Relaxed structures: P4/nmm LaCuOS(102) on F-43m GaAs(110)

1 cell of LaCuOS(102) on 2 of GaAs(110), with [010] along [1-10]; the film is strained by +0.8% and −2.6% in the plane and +0.9% along its normal. The learned potential PET-MAD placed the film on the substrate, for up to three pairs of terminations. DFT then relaxed up to 6 Å on each side of the interface, with the rest of the substrate held and the rest of the film rigid, and the same atoms of each slab alone.

The interface (24 As, 14 Cu, 24 Ga, 14 La, 14 O and 14 S atoms), relaxed in r2SCAN+rVV10:
104
Lattice="3.9949 0 0 0 11.2994 0 0 0 57.6" pbc="T T F"
As 3.987 1.229 7.122
As 3.987 6.878 7.122
Ga 1.99 2.421 7.791
Ga 1.99 8.071 7.791
Ga 3.994 0.015 9.275
Ga 3.994 5.665 9.275
As 1.995 4.246 9.375
As 1.995 9.896 9.375
As 3.994 1.387 11.341
As 3.994 7.037 11.341
Ga 1.997 2.811 11.373
Ga 1.997 8.46 11.373
Ga 0 0 13.354
As 1.998 4.237 13.354
Ga 0 5.65 13.354
As 1.998 9.887 13.354
As 0 1.412 15.352
Ga 1.998 2.825 15.352
As 0 7.062 15.352
Ga 1.998 8.475 15.352
Ga 0 0 17.349
As 1.998 4.237 17.349
Ga 0 5.65 17.349
As 1.998 9.887 17.349
As 0 1.412 19.347
Ga 1.998 2.825 19.347
As 0 7.062 19.347
Ga 1.998 8.475 19.347
Ga 0 0 21.344
As 1.998 4.237 21.344
Ga 0 5.65 21.344
As 1.998 9.887 21.344
As 0 1.412 23.342
Ga 1.998 2.825 23.342
As 0 7.062 23.342
Ga 1.998 8.475 23.342
As 2 4.26 25.313
Ga 0.003 5.665 25.339
Ga 0.002 11.27 25.332
As 2 9.849 25.36
As 0.004 1.444 27.284
Ga 2.001 2.851 27.293
As 0.004 7.046 27.391
Ga 2.002 8.479 27.412
Ga 0.004 5.228 29.003
Ga 0.007 11.289 29.217
As 2.004 9.839 29.406
As 2.002 3.962 29.473
O 0.008 0.723 31.008
Cu 0.013 6.117 31.914
La 2.006 1.614 32.02
La 0.009 9.613 32.035
S 0.009 3.865 32.278
S 2.01 7.13 32.322
O 2.007 10.71 32.785
Cu 2.007 4.827 33.16
O 0.01 9.29 34.314
Cu 0.009 3.571 34.561
S 0.011 1.284 34.915
La 0.01 7.028 35.045
La 2.008 10.234 35.188
S 2.007 4.594 35.492
Cu 2.009 2.251 35.875
O 2.007 7.992 35.852
Cu 0.011 1.003 37.322
O 0.01 6.643 37.342
La 0.011 4.397 37.94
S 0.011 10.003 37.869
La 2.007 7.558 38.194
S 2.007 1.946 38.265
O 2.008 5.306 38.793
Cu 2.008 10.941 38.817
Cu 0.011 9.661 40.242
O 0.01 4.002 40.262
S 0.011 7.362 40.789
La 0.011 1.757 40.861
La 2.007 4.917 41.115
S 2.007 10.604 41.186
O 2.008 2.666 41.714
Cu 2.008 8.301 41.737
O 0.01 1.361 43.183
Cu 0.011 7.021 43.163
S 0.011 4.722 43.71
La 0.011 10.415 43.782
La 2.007 2.276 44.036
S 2.007 7.964 44.107
O 2.008 0.025 44.635
Cu 2.008 5.66 44.658
Cu 0.014 4.373 46.1
O 0.01 9.99 46.092
S 0.014 2.063 46.554
La 0.01 7.733 46.662
La 2.005 10.926 46.925
S 2.013 5.334 47.022
O 2.009 8.646 47.539
Cu 2.009 3.04 47.559
Cu 0.01 1.844 48.889
O 0.011 7.331 49.018
S 0.014 10.723 49.644
La 0.009 5.12 49.748
La 2.007 8.251 49.794
Cu 2.011 0.512 49.929
S 2.007 2.784 49.896
O 2.011 6.042 50.522

The strained slab of P4/nmm LaCuOS(102) alone (14 Cu, 14 La, 14 O and 14 S atoms), relaxed in r2SCAN+rVV10:
56
Lattice="3.9949 0 0 0 11.2994 0 0 0 33.6" pbc="T T F"
O 0.013 0.601 7.229
Cu 0.014 6.159 7.831
S 0.013 3.888 7.87
La 2.01 1.529 8.016
La 0.013 9.692 7.978
S 2.011 7.234 8.091
O 2.011 10.619 8.739
Cu 2.011 4.82 8.853
Cu 0.013 3.606 10.196
O 0.013 9.309 10.231
S 0.013 1.322 10.751
La 0.013 7.025 10.854
La 2.011 10.227 11.112
S 2.011 4.591 11.211
Cu 2.011 2.285 11.678
O 2.01 7.966 11.687
Cu 0.014 0.985 13.133
O 0.012 6.625 13.153
S 0.013 9.985 13.68
La 0.014 4.38 13.752
La 2.01 7.54 14.006
S 2.009 1.928 14.077
O 2.011 5.288 14.604
Cu 2.011 10.924 14.628
O 0.012 3.984 16.073
Cu 0.014 9.644 16.054
S 0.013 7.345 16.601
La 0.014 1.739 16.672
La 2.01 4.899 16.926
S 2.009 10.587 16.997
O 2.011 2.648 17.525
Cu 2.011 8.283 17.549
O 0.012 1.343 18.994
Cu 0.014 7.003 18.974
S 0.013 4.704 19.522
La 0.014 10.398 19.593
La 2.01 2.259 19.847
S 2.009 7.946 19.918
O 2.011 0.007 20.446
Cu 2.011 5.642 20.469
Cu 0.017 4.355 21.911
O 0.013 9.972 21.903
S 0.016 2.046 22.366
La 0.013 7.715 22.474
La 2.008 10.909 22.737
S 2.015 5.317 22.833
Cu 2.011 3.022 23.37
O 2.011 8.629 23.35
Cu 0.012 1.826 24.701
O 0.013 7.314 24.829
S 0.016 10.705 25.456
La 0.011 5.102 25.559
La 2.009 8.233 25.606
Cu 2.013 0.494 25.74
S 2.01 2.766 25.708
O 2.013 6.024 26.333
